Relaxed structures from a DFT study of SiHBr2 adsorbed on Si/Ti-terminated C54-TiSi2(131) (axes a < b < c)

They can include metastable forms and reference structures, such as a clean host or a free molecule. Learned potentials proposed many of the starting structures, and made any amorphous part.

A slab (Br2HSi49Ti24), relaxed in rev-vdW-DF2 with the first 36 atoms held:
76
Lattice="11.2998 0 0 -0.3276 9.7828 0 0 0 25" pbc="T T F"
Ti 2.534 0.134 6.02
Si -0.004 1.211 6
Si 8.731 2.317 6.04
Ti 6.192 3.394 6.02
Si 3.653 4.472 6
Si 1.088 5.578 6.04
Ti 9.849 6.655 6.02
Si 7.311 7.733 6
Si 4.746 8.839 6.04
Si 6.667 0.95 6.575
Si 4.103 2.057 6.615
Ti 1.564 3.134 6.596
Si 10.325 4.211 6.575
Si 7.76 5.317 6.615
Ti 5.221 6.395 6.596
Si 2.682 7.472 6.575
Si 0.117 8.578 6.615
Ti 8.879 9.656 6.596
Si 4.083 0.167 8.302
Si 1.518 1.274 8.342
Ti 10.279 2.351 8.322
Si 7.74 3.428 8.302
Si 5.175 4.535 8.342
Ti 2.636 5.612 8.322
Si 0.098 6.689 8.302
Si 8.832 7.796 8.342
Ti 6.294 8.873 8.322
Si 8.189 1.013 8.918
Ti 5.651 2.09 8.898
Si 3.112 3.168 8.878
Si 0.547 4.274 8.918
Ti 9.308 5.351 8.898
Si 6.769 6.428 8.878
Si 4.204 7.535 8.918
Ti 1.666 8.612 8.898
Si 10.427 9.69 8.878
Si 0.525 2.378 10.644
Ti 6.695 4.596 10.638
Si 4.174 5.652 10.621
Si 7.828 8.916 10.62
Si 5.592 0.262 10.69
Ti 3.053 1.33 10.681
Si 9.268 3.506 10.672
Si 1.615 6.769 10.681
Ti 10.363 7.84 10.682
Ti 9.733 1.022 11.232
Si 7.207 2.155 11.191
Ti 2.109 4.293 11.182
Si 10.884 5.392 11.202
Ti 5.742 7.567 11.179
Si 3.244 8.664 11.18
Si 4.616 3.265 11.295
Si 8.262 6.531 11.252
Si 0.633 9.765 11.28
Si 8.257 4.576 12.763
Ti 7.133 0.268 12.884
Si 4.679 1.3 12.927
Ti 3.142 6.792 12.887
Si 0.69 7.755 12.905
Si 1.984 2.494 12.992
Ti 10.727 3.556 12.966
Si 5.635 5.738 12.953
Si 9.269 8.942 12.982
Si 0.037 0.986 13.435
Si 8.695 2.123 13.447
Ti 2.218 9.774 13.438
Si 3.63 4.303 13.499
Si 1.181 5.281 13.517
Si 7.192 7.576 13.48
Si 4.756 8.625 13.516
Ti 6.233 3.286 13.56
Ti 9.861 6.461 13.555
Si 9.771 4.034 15.255
Br 7.355 3.841 15.925
Br 9.793 6.529 16.067
H 10.261 3.662 16.627

A slab (Br2HSi49Ti24), relaxed in rev-vdW-DF2 with the first 36 atoms held:
76
Lattice="11.2998 0 0 -0.3276 9.7828 0 0 0 25" pbc="T T F"
Ti 2.534 0.134 6.02
Si -0.004 1.211 6
Si 8.731 2.317 6.04
Ti 6.192 3.394 6.02
Si 3.653 4.472 6
Si 1.088 5.578 6.04
Ti 9.849 6.655 6.02
Si 7.311 7.733 6
Si 4.746 8.839 6.04
Si 6.667 0.95 6.575
Si 4.103 2.057 6.615
Ti 1.564 3.134 6.596
Si 10.325 4.211 6.575
Si 7.76 5.317 6.615
Ti 5.221 6.395 6.596
Si 2.682 7.472 6.575
Si 0.117 8.578 6.615
Ti 8.879 9.656 6.596
Si 4.083 0.167 8.302
Si 1.518 1.274 8.342
Ti 10.279 2.351 8.322
Si 7.74 3.428 8.302
Si 5.175 4.535 8.342
Ti 2.636 5.612 8.322
Si 0.098 6.689 8.302
Si 8.832 7.796 8.342
Ti 6.294 8.873 8.322
Si 8.189 1.013 8.918
Ti 5.651 2.09 8.898
Si 3.112 3.168 8.878
Si 0.547 4.274 8.918
Ti 9.308 5.351 8.898
Si 6.769 6.428 8.878
Si 4.204 7.535 8.918
Ti 1.666 8.612 8.898
Si 10.427 9.69 8.878
Si 0.525 2.382 10.646
Ti 6.697 4.591 10.637
Si 4.173 5.651 10.625
Si 7.827 8.913 10.615
Si 5.59 0.261 10.692
Ti 3.053 1.33 10.681
Si 9.273 3.499 10.665
Si 1.614 6.77 10.678
Ti 10.361 7.841 10.675
Ti 9.736 1.016 11.217
Si 7.212 2.15 11.198
Ti 2.101 4.3 11.205
Si 10.878 5.393 11.197
Ti 5.743 7.567 11.19
Si 3.241 8.664 11.184
Si 4.617 3.265 11.302
Si 8.259 6.531 11.254
Si 0.634 9.768 11.271
Si 8.274 4.563 12.747
Ti 7.131 0.259 12.886
Si 4.681 1.301 12.926
Ti 3.14 6.796 12.895
Si 0.679 7.778 12.913
Si 2.004 2.481 12.991
Ti 10.738 3.542 12.961
Si 5.635 5.739 12.951
Si 9.268 8.957 12.982
Si 0.027 0.985 13.417
Ti 2.219 9.776 13.449
Si 8.698 2.109 13.452
Si 3.629 4.31 13.508
Si 1.124 5.35 13.511
Ti 9.844 6.469 13.498
Si 7.242 7.556 13.501
Si 4.761 8.619 13.525
Ti 6.239 3.293 13.569
Si 9.734 4.32 15.176
H 9.449 5.895 15.327
Br 7.308 3.919 15.893
Br 10.688 4.031 17.208

A slab (Br2HSi49Ti24), relaxed in rev-vdW-DF2 with the first 36 atoms held:
76
Lattice="11.2998 0 0 -0.3276 9.7828 0 0 0 25" pbc="T T F"
Ti 2.534 0.134 6.02
Si -0.004 1.211 6
Si 8.731 2.317 6.04
Ti 6.192 3.394 6.02
Si 3.653 4.472 6
Si 1.088 5.578 6.04
Ti 9.849 6.655 6.02
Si 7.311 7.733 6
Si 4.746 8.839 6.04
Si 6.667 0.95 6.575
Si 4.103 2.057 6.615
Ti 1.564 3.134 6.596
Si 10.325 4.211 6.575
Si 7.76 5.317 6.615
Ti 5.221 6.395 6.596
Si 2.682 7.472 6.575
Si 0.117 8.578 6.615
Ti 8.879 9.656 6.596
Si 4.083 0.167 8.302
Si 1.518 1.274 8.342
Ti 10.279 2.351 8.322
Si 7.74 3.428 8.302
Si 5.175 4.535 8.342
Ti 2.636 5.612 8.322
Si 0.098 6.689 8.302
Si 8.832 7.796 8.342
Ti 6.294 8.873 8.322
Si 8.189 1.013 8.918
Ti 5.651 2.09 8.898
Si 3.112 3.168 8.878
Si 0.547 4.274 8.918
Ti 9.308 5.351 8.898
Si 6.769 6.428 8.878
Si 4.204 7.535 8.918
Ti 1.666 8.612 8.898
Si 10.427 9.69 8.878
Si 0.521 2.391 10.625
Si 4.183 5.632 10.602
Si 1.643 6.75 10.63
Si 7.803 8.92 10.587
Si 5.588 0.264 10.685
Ti 3.054 1.328 10.665
Si 9.256 3.528 10.7
Ti 6.706 4.587 10.674
Ti 10.356 7.865 10.729
Ti 9.737 1.038 11.205
Si 7.226 2.151 11.172
Ti 2.093 4.302 11.215
Si 10.896 5.413 11.195
Ti 5.746 7.553 11.181
Si 3.246 8.659 11.191
Si 0.972 0.001 11.33
Si 4.611 3.256 11.28
Si 8.246 6.529 11.273
Ti 7.093 0.286 12.873
Si 4.673 1.276 12.878
Ti 10.787 3.557 12.907
Si 8.338 4.566 12.92
Ti 3.18 6.752 12.863
Si 0.818 7.736 12.914
Si 9.109 8.991 12.939
Si 1.994 2.467 12.984
Si 5.632 5.71 12.951
Si 11.233 1.12 13.453
Si 8.713 2.116 13.505
Ti 6.207 3.254 13.458
Si 3.619 4.285 13.514
Ti 9.886 6.59 13.48
Si 7.179 7.578 13.52
Si 4.772 8.578 13.49
Si 1.141 5.343 13.572
Ti 2.232 9.774 13.636
Si 10.752 8.726 14.689
H 10.282 7.197 15.194
Br 2.941 0.311 15.979
Br 10.39 9.433 16.799

A slab (Br2HSi49Ti24), relaxed in rev-vdW-DF2 with the first 36 atoms held:
76
Lattice="11.2998 0 0 -0.3276 9.7828 0 0 0 25" pbc="T T F"
Ti 2.534 0.134 6.02
Si -0.004 1.211 6
Si 8.731 2.317 6.04
Ti 6.192 3.394 6.02
Si 3.653 4.472 6
Si 1.088 5.578 6.04
Ti 9.849 6.655 6.02
Si 7.311 7.733 6
Si 4.746 8.839 6.04
Si 6.667 0.95 6.575
Si 4.103 2.057 6.615
Ti 1.564 3.134 6.596
Si 10.325 4.211 6.575
Si 7.76 5.317 6.615
Ti 5.221 6.395 6.596
Si 2.682 7.472 6.575
Si 0.117 8.578 6.615
Ti 8.879 9.656 6.596
Si 4.083 0.167 8.302
Si 1.518 1.274 8.342
Ti 10.279 2.351 8.322
Si 7.74 3.428 8.302
Si 5.175 4.535 8.342
Ti 2.636 5.612 8.322
Si 0.098 6.689 8.302
Si 8.832 7.796 8.342
Ti 6.294 8.873 8.322
Si 8.189 1.013 8.918
Ti 5.651 2.09 8.898
Si 3.112 3.168 8.878
Si 0.547 4.274 8.918
Ti 9.308 5.351 8.898
Si 6.769 6.428 8.878
Si 4.204 7.535 8.918
Ti 1.666 8.612 8.898
Si 10.427 9.69 8.878
Ti 6.695 4.584 10.641
Si 4.176 5.636 10.62
Si 1.616 6.755 10.641
Si 7.827 8.907 10.627
Si 5.586 0.253 10.689
Ti 3.042 1.325 10.674
Si 0.51 2.406 10.665
Si 9.275 3.506 10.675
Ti 10.359 7.844 10.653
Ti 9.717 1.033 11.199
Si 7.225 2.142 11.182
Si 10.857 5.401 11.231
Ti 5.75 7.55 11.179
Si 3.232 8.672 11.194
Si 0.933 0.013 11.293
Si 4.611 3.246 11.284
Ti 2.093 4.308 11.272
Si 8.264 6.526 11.265
Si 8.247 4.561 12.791
Si 0.662 7.791 12.764
Ti 7.127 0.258 12.881
Si 4.658 1.245 12.923
Ti 3.176 6.803 12.863
Si 1.981 2.428 13.002
Si 5.668 5.735 12.985
Si 9.315 8.962 12.992
Ti 10.761 3.598 13.05
Si 11.19 1.051 13.465
Si 8.681 2.12 13.484
Ti 6.191 3.243 13.451
Si 3.711 4.277 13.459
Si 7.252 7.567 13.482
Si 4.805 8.587 13.502
Si 1.218 5.409 13.588
Ti 9.883 6.478 13.573
Ti 2.181 9.738 13.555
Si 0.427 6.73 15.432
Br 9.806 4.56 15.501
Br 1.751 8.86 15.945
H 0.81 6.179 16.781
